Computed properties of TaMoPt6 (P-6m2)

This crystal was built from TaMoRh6 (P-6m2; itself a constructed crystal) by replacing Rh by Pt.

We optimised the atoms and lattice with plane-wave r2SCAN in our DFT code, keeping the symmetry. For comparison we relaxed it with PBEsol (our DFT code).

Computing times, on virtual CPUs of a shared AMD EPYC server
Method | k-points | One run
r2SCAN (our DFT code) | 7×7×8 | 79 s on 1 CPU
PBEsol (our DFT code) | 7×7×8 | 50 s on 1 CPU
SCAN (VASP) | 7×7×8 | not given
MS1 (VASP) | 7×7×8 | not given
HSE06 (our DFT code) | 6×6×7 | 52 s on 6 CPUs
PBEsol+DMFT (w2dynamics) | 10×10×10 | not given
One run is the wall time to compute the 8-atom cell from scratch, at fixed geometry with those k-points, plus any analysis of its bands, orbitals and charges, which differs between methods. DMFT's k-points and times are for primitive cells, which can have fewer atoms, and one run covers its bands and all the iterations of its loop.

The resistivity is only the part that phonons cause in a perfect, ordered crystal, by the Boltzmann equation with harmonic phonons and no thermal expansion. In tests, half of 74 compounds measured 1.1 to 2 times r2SCAN's value, or 1.2 to 2.1 times PBEsol's, in part from their defects. A quarter measured more, carbides often several times as much, and a few about a third less than was computed. Spin-orbit coupling is left out, and can matter with Pt or Ta: in tests with Ta, W, Re, Ir and Pt, leaving it out put the resistivity 4 to 36% low. The mean over directions is the inverse of the mean conductivity, and is near a polycrystal's value.

{"space_group": "P-6m2 (No. 187)", "abc_angstrom": [5.545, 5.545, 4.635], "angles": [90, 90, 120], "sites": [["Mo", "1b", 0, 0, 0.5], ["Pt", "3j", 0.1621, 0.3242, 0], ["Pt", "3k", 0.502, 0.004, 0.5], ["Ta", "1e", 0.6667, 0.3333, 0]]}

At 0 K, r2SCAN finds no imaginary vibration in a supercell of 96 atoms.

Property | r2SCAN | PBEsol
Formation energy (eV/atom) | −0.500 | −0.492
Volume per atom (Å³) | 15.43 | 15.20
Resistivity from phonons at 300 K (mean over directions), in μΩ cm | 27.7 | 27.7
Bulk modulus (GPa) | n/a | 295

It has no band gap in r2SCAN, and the states at the Fermi level are mainly Pt d and Mo d. It has none in HSE06 either. Dynamical mean-field theory (PBEsol+DMFT in w2dynamics; U = 3.2 eV and J = 0.53 eV on Mo d) describes the paramagnet at 600 K. Such results depend on U and J. The paramagnet is a Fermi liquid. It has a mass enhancement of 1.1 and no large unscreened d moment.